Relaxed surfaces of CaTlSi5Al3O16 (P-1)

Miller indices refer to the conventional cell with roughly a = 10.4 Å, b = 5.2 Å, c = 15.4 Å, alpha = 90.0°, beta = 90.0°, gamma = 120.0°. A slab's termination, or an adsorbate's site, needn't be the most stable one. Unless it was free, the lattice is the bulk crystal's, which may come from another functional.

A (001) slab (6 Al, 2 Ca, 32 O, 10 Si and 2 Tl atoms), relaxed in r2SCAN+rVV10:
52
Lattice="5.1782 0 0 0.0002 8.9834 0 0 0 30.3211" pbc="T T F"
Tl 1.385 6.532 7.803
O 2.78 4.114 9.237
O 0.314 4.825 9.279
O 3.536 6.8 9.264
O 2.689 0.282 9.378
O 0.912 2.226 9.384
O 0.139 8.71 9.375
Si 1.254 0.768 9.95
Si 1.359 3.725 9.859
Al 3.922 5.206 9.917
Si 3.839 8.246 9.914
O 1.34 3.735 11.455
O 3.857 8.238 11.496
O 1.26 0.725 11.572
O 3.918 5.269 11.634
Al 1.309 3.75 13.137
Si 1.28 0.746 13.184
Si 3.899 5.243 13.209
Al 3.872 8.224 13.185
O 1.88 2.166 13.732
O 4.935 0.548 13.76
O 4.854 4.029 13.787
O 2.374 5.014 13.794
O 4.453 6.675 13.825
O 2.214 8.511 13.764
Ca 3.881 2.284 15.148
Ca 1.297 6.699 15.173
O 0.725 2.309 16.496
O 2.804 3.969 16.527
O 0.324 4.954 16.534
O 2.965 0.473 16.557
O 3.298 6.818 16.589
O 0.243 8.436 16.561
Al 1.307 0.76 17.136
Si 1.28 3.74 17.112
Si 3.899 8.238 17.137
Al 3.869 5.233 17.184
O 1.26 3.714 18.687
O 3.918 8.259 18.749
O 1.321 0.746 18.825
O 3.838 5.248 18.866
Si 1.339 0.738 20.407
Al 1.256 3.778 20.405
Si 3.924 8.215 20.371
Si 3.819 5.258 20.462
O 5.04 0.273 20.946
O 4.267 6.757 20.937
O 2.489 8.702 20.944
O 4.864 4.159 21.042
O 1.642 2.183 21.058
O 2.398 4.869 21.084
Tl 3.793 2.452 22.518

A (10-1) slab (12 Al, 4 Ca, 64 O, 20 Si and 4 Tl atoms), relaxed in r2SCAN+rVV10 with the first 46 atoms held:
104
Lattice="5.1782 0 0 0.03 17.8154 0 0 0 29.9547" pbc="T T F"
O 2.535 8.437 11.83
O 0.948 3.878 12.053
O 5.118 8.184 12.241
O 2.41 16.474 12.243
O 1.34 1.315 12.31
O 3.33 13.153 12.389
O 3.956 10.567 12.543
Si 3.935 16.867 12.736
Si 1.381 8.375 12.988
Ca 1.326 14.436 12.996
Si 1.368 2.691 13.11
Tl 3.895 5.489 13.168
Si 3.933 11.968 13.342
O 3.934 0.401 13.548
O 2.824 3.043 13.69
O 4.486 15.61 13.66
O 1.366 9.75 13.776
O 0.279 12.361 13.799
O 1.649 7.087 13.895
O 0.309 2.716 14.317
Al 3.95 1.913 14.378
Al 1.341 11.201 14.637
O 2.999 11.85 14.684
O 2.24 14.73 15.27
Al 3.897 15.379 15.318
O 4.9 6.049 15.638
Al 1.258 6.852 15.577
O 3.559 1.677 16.06
O 4.96 14.219 16.155
O 3.872 16.83 16.179
O 2.384 5.722 16.265
O 0.753 10.97 16.295
O 1.275 8.363 16.407
Si 1.306 14.612 16.613
Tl 1.314 3.276 16.787
Si 3.84 6.073 16.845
Si 3.827 0.39 16.967
Ca 3.913 12.144 16.959
Si 1.304 9.713 17.218
O 1.283 16.013 17.412
O 3.868 7.45 17.644
O 1.909 13.427 17.566
O 0.091 0.58 17.713
O 2.828 10.106 17.712
O 4.26 4.887 17.902
O 2.673 0.328 18.125
O 2.348 1.474 7.656
O 4.627 10.684 7.867
Al 3.826 2.226 8.032
O 3.998 3.867 8.182
O 1.194 13.275 8.413
O 4.981 1.012 8.45
O 3.559 6.536 8.514
Al 0.681 11.674 8.634
Tl 1.39 7.649 8.756
Si 1.341 1.347 8.917
O 0.783 15.855 8.874
O 2.073 10.718 9.046
Si 3.908 5.17 9.181
Si 3.658 10.651 9.157
Ca 3.958 16.655 9.279
Si 1.332 14.494 9.457
O 1.257 2.785 9.647
O 1.985 0.243 9.903
O 0.212 5.203 9.937
O 4.375 11.981 9.895
O 2.933 14.587 9.932
O 4.137 9.434 10.127
O 2.815 4.749 10.372
Si 1.314 4.163 10.503
Al 4.013 13.473 10.758
O 0.48 14.108 10.863
O 4.89 16.978 11.41
Al 1.346 17.664 11.489
Si 3.957 9.173 11.706
Si 1.282 17.407 18.248
Al 3.892 8.916 18.465
O 0.348 9.602 18.545
O 4.759 12.472 19.091
Al 1.225 13.107 19.197
Si 3.894 4.601 19.452
O 2.393 4.016 19.583
O 1.102 17.146 19.828
O 4.997 3.562 20.018
O 2.305 11.993 20.022
O 3.223 8.522 20.052
O 0.863 14.599 20.06
O 3.952 5.979 20.308
Si 3.906 12.086 20.497
Ca 1.281 9.925 20.676
Si 1.301 3.595 20.773
Si 1.58 15.929 20.798
O 3.166 15.862 20.909
Si 3.868 7.418 21.038
O 4.455 10.725 21.081
Tl 3.818 1.116 21.198
Al 4.557 14.906 21.321
O 1.65 2.228 21.441
O 0.227 7.753 21.505
O 4.045 13.305 21.542
O 1.211 4.898 21.773
Al 1.383 6.539 21.923
O 0.611 15.896 22.088
O 2.861 7.29 22.298

A (011) slab (18 Al, 6 Ca, 96 O, 30 Si and 6 Tl atoms), relaxed in r2SCAN+rVV10 with the first 58 atoms held:
156
Lattice="10.3689 0 0 2.5932 16.039 0 0 0 28.0692" pbc="T T F"
Si 2.627 10.643 11.815
Ca 7.739 0.014 11.865
Si 10.335 5.396 11.95
Al 5.231 5.482 11.882
Al 7.731 10.557 11.883
Ca 5.224 16.025 11.9
O 9.288 9.814 12.129
O 4.046 9.943 12.107
O 4.625 1.34 12.191
O 9.768 1.356 12.219
O 2.601 12.197 12.266
O 7.777 12.209 12.376
O 11.865 9.804 12.608
Si 2.603 13.736 12.747
O 6.567 9.611 12.754
Si 7.774 13.73 12.785
O 11.449 14.231 13.101
Si 10.395 10.176 13.223
O 6.248 14.233 13.161
Si 5.145 10.101 13.319
O 10.595 5.547 13.537
O 5.677 5.647 13.552
O 5.162 11.634 13.745
O 10.398 11.691 13.687
Al 5.187 1.521 13.867
Al 10.371 1.47 13.892
O 1.637 0.785 13.966
O 6.844 0.865 13.987
Tl 7.67 7.447 13.99
Tl 2.707 7.328 14.079
O 3.532 13.911 14.082
O 8.739 13.99 14.104
Al 5.189 13.255 14.202
Al 10.374 13.306 14.177
O 5.214 3.141 14.324
O 10.347 3.084 14.382
O 4.7 9.128 14.517
O 10.15 9.228 14.532
Si 10.35 4.6 14.846
Si 5.231 4.675 14.751
O 4.128 0.543 14.908
O 9.296 0.545 14.968
Si 2.602 1.045 15.284
Si 7.773 1.039 15.322
O 3.809 5.165 15.315
O 8.88 4.972 15.461
O 2.599 2.566 15.693
O 7.775 2.579 15.803
O 1.088 4.961 15.94
O 5.751 13.436 15.878
O 10.977 13.42 15.851
O 6.33 4.832 15.962
Si 10.41 9.379 16.119
Al 2.645 4.218 16.187
Al 5.145 9.294 16.187
Ca 2.638 14.761 16.204
Ca 7.746 14.79 16.17
Si 7.749 4.133 16.254
O 10.654 14.542 7.567
O 6.644 11.787 7.741
O 5.515 14.416 7.687
O 12.028 11.688 7.752
Ca 5.137 1.377 7.93
O 2.744 1.234 8.109
O 7.489 1.31 8.112
Al 10.808 12.905 8.206
Si 5.633 12.922 8.35
Si 10.18 15.753 8.525
Si 4.997 15.749 8.592
O 9.216 12.314 8.651
O 4.186 12.339 8.781
O 8.564 15.469 8.824
O 3.466 15.492 8.883
Si 7.753 11.774 9.02
Si 2.612 11.872 9.043
O 8.411 6.773 9.133
O 2.829 6.889 9.208
Tl 4.839 8.073 9.411
Tl 10.2 8.19 9.409
Al 2.654 2.578 9.55
Al 7.931 2.55 9.488
O 7.617 4.228 9.557
O 6.803 13.135 9.615
O 12.117 13.202 9.588
O 9.589 2.188 9.75
O 4.398 2.288 9.749
O 2.395 4.26 9.65
O 5.997 15.562 9.898
O 11.107 15.588 9.866
Al 7.532 14.725 9.994
Al 12.7 14.831 9.964
O 7.586 10.635 10.088
Si 7.796 5.758 10.175
O 2.52 10.715 10.165
Si 2.513 5.785 10.298
O 6.791 1.736 10.654
O 1.623 1.757 10.737
O 6.356 6.261 10.796
O 1.045 6.187 11.046
Si 10.467 2.324 11.072
Si 5.333 2.357 11.095
O 8.807 5.729 11.549
O 3.572 5.853 11.548
O 3.138 14.695 11.531
O 8.311 14.678 11.542
O 5.463 3.794 11.643
O 10.588 3.806 11.645
O 4.913 10.981 16.426
O 10.157 10.969 16.424
O 2.065 0.097 16.527
O 7.238 0.08 16.538
O 6.804 8.923 16.521
O 1.57 9.046 16.52
O 9.331 8.589 17.023
Si 5.043 12.419 16.974
Si 10.278 12.452 16.997
O 4.02 8.514 17.273
O 8.753 13.019 17.332
O 3.585 13.04 17.415
Si 7.863 8.991 17.771
O 7.856 4.061 17.904
Si 2.58 9.017 17.894
O 2.79 4.14 17.981
Al 2.844 0.051 18.075
Al 10.638 15.984 18.105
O 12.232 15.226 18.203
O 6.972 15.252 18.171
O 5.978 12.487 18.32
O 11.156 12.587 18.319
O 7.981 10.516 18.419
O 3.573 1.64 18.454
O 8.628 1.573 18.481
O 2.759 10.547 18.512
Al 7.722 12.198 18.52
Al 2.445 12.225 18.581
Tl 10.545 6.585 18.66
Tl 5.537 6.702 18.658
O 7.547 7.886 18.861
O 1.965 8.003 18.936
Si 7.764 2.903 19.026
Si 2.624 3.002 19.049
O 4.405 15.345 19.246
O 9.503 15.323 19.187
O 6.19 2.436 19.289
O 1.16 2.461 19.418
Si 2.79 15.061 19.545
Si 7.972 15.066 19.477
Si 4.744 1.854 19.72
Al 9.937 1.87 19.863
O 2.887 13.466 19.957
O 7.632 13.542 19.96
Ca 5.239 13.398 20.139
O 3.732 2.989 20.328
O 8.717 3.088 20.318
O 4.861 0.36 20.382
O 10.091 0.233 20.502

A (2-11) slab (18 Al, 6 Ca, 96 O, 30 Si and 6 Tl atoms), relaxed in r2SCAN+rVV10 with the first 60 atoms held:
156
Lattice="10.369 0 0 2.5632 16.0243 0 0 0 28.1323" pbc="T T F"
Al 11.63 8.574 11.819
O 2.294 12.985 11.802
Ca 3.836 3.139 11.931
Ca 9.094 3.11 11.892
Si 6.482 8.546 11.946
Si 9.011 13.728 11.877
O 2.831 9.289 12.022
Al 3.863 13.7 12.005
O 0.723 1.792 12.247
O 5.866 1.762 12.21
O 1.231 6.929 12.334
O 7.893 9.259 12.278
O 6.499 6.986 12.377
O 5.358 9.387 12.732
O 10.464 9.505 12.718
Si 1.263 5.42 12.787
Si 6.474 5.434 12.815
O 4.942 4.964 13.146
O 10.117 4.89 13.188
Si 3.839 9.023 13.244
Si 9.089 9.011 13.365
O 9.308 13.582 13.46
O 3.851 7.501 13.712
O 4.235 13.498 13.688
O 9.071 7.487 13.8
Al 1.295 1.606 13.92
Al 6.446 1.641 13.89
O 2.924 2.308 14.023
O 8.11 2.273 13.985
Tl 11.739 11.701 14.015
O 2.223 5.192 14.11
O 7.406 5.227 14.148
Tl 6.341 11.823 14.117
Al 3.852 5.893 14.212
Al 9.07 5.859 14.243
O 6.445 0.013 14.333
O 3.476 10.026 14.445
O 3.86 16.022 14.42
O 8.772 9.942 14.672
Si 8.99 14.513 14.767
O 5.399 2.609 14.944
Si 3.871 14.501 14.888
O 10.574 2.535 14.986
Si 3.884 2.079 15.345
Si 9.042 2.066 15.317
O 7.616 14.018 15.414
O 2.353 14.137 15.401
O 9.017 0.513 15.755
O 3.917 0.571 15.798
O 4.424 5.707 15.885
O 9.65 5.737 15.922
O 10.186 14.265 15.854
Al 3.847 9.824 16.127
O 4.88 14.235 16.11
Ca 1.311 4.36 16.201
Ca 6.422 4.389 16.24
Si 11.597 14.978 16.186
Si 9.068 9.796 16.255
O 5.417 10.539 16.331
Al 6.449 14.95 16.314
O 9.276 4.541 7.58
O 4.276 4.775 7.743
O 10.698 7.367 7.667
Ca 6.417 1.734 7.886
O 5.365 7.439 7.888
O 4.059 1.928 8.119
O 8.728 1.727 8.212
Al 9.499 6.18 8.21
Si 4.329 6.27 8.417
Si 8.851 3.338 8.574
Si 3.708 3.444 8.625
O 2.863 6.81 8.762
O 7.929 6.827 8.754
O 7.235 3.632 8.89
O 2.174 3.698 8.889
Si 1.265 7.296 8.998
Si 6.476 7.352 9.14
O 6.975 12.346 9.126
Tl 8.886 11.047 9.336
O 12.007 12.211 9.326
Al 3.957 0.583 9.538
Al 9.24 0.487 9.631
O 10.795 5.935 9.562
Tl 3.566 10.922 9.605
O 6.332 14.922 9.571
O 5.72 0.867 9.749
O 5.505 6.029 9.71
O 0.501 1.002 9.761
O 9.798 3.56 9.884
O 11.609 14.822 9.91
O 4.669 3.613 9.961
Al 1.023 4.334 9.977
Al 6.219 4.408 10.048
O 11.521 8.47 10.042
Si 6.421 13.38 10.189
O 6.36 8.48 10.28
Si 11.677 13.253 10.466
O 2.921 1.376 10.729
O 8.1 1.318 10.787
O 5.011 12.953 10.898
O 10.12 12.916 11.037
Si 1.387 0.81 11.082
Si 6.598 0.779 11.119
O 7.499 13.371 11.499
O 1.777 4.43 11.567
O 7.039 4.517 11.577
O 9.225 15.31 11.601
O 3.981 15.375 11.642
O 3.73 8.149 16.49
O 8.854 8.214 16.531
O 8.478 2.982 16.556
O 3.371 3.07 16.565
O 10.58 10.152 16.634
Si 8.918 6.721 17.014
Si 3.76 6.69 17.05
O 7.96 10.608 17.095
O 2.7 10.57 17.234
O 7.416 6.181 17.345
O 2.226 6.124 17.403
Si 6.402 10.271 17.667
Si 11.659 10.144 17.943
O 11.719 15.044 17.852
Al 9.298 3.091 18.085
O 6.559 15.054 18.09
Al 4.124 3.165 18.155
O 5.718 3.94 18.248
O 10.847 3.886 18.171
O 6.47 8.702 18.222
O 10.012 1.471 18.423
O 4.646 6.498 18.371
O 9.797 6.633 18.383
Al 6.276 7.013 18.501
Tl 4.144 12.602 18.527
O 4.721 1.564 18.57
Al 1.19 6.916 18.595
O 1.378 8.602 18.561
O 6.073 11.313 18.806
Tl 9.194 12.477 18.796
Si 9.04 0.148 18.993
O 11.104 11.178 19.007
Si 3.882 0.203 19.134
O 2.973 3.802 19.243
O 8.281 3.867 19.243
O 2.284 0.689 19.37
O 7.587 0.673 19.378
Si 1.439 4.055 19.507
Si 6.665 4.161 19.558
Si 0.818 1.229 19.715
Al 6.017 1.319 19.922
O 6.788 5.773 19.921
O 1.088 5.571 20.013
O 10.151 0.06 20.245
Ca 9.099 5.765 20.246
O 0.871 2.725 20.389
O 4.818 0.132 20.465
O 6.24 2.958 20.553
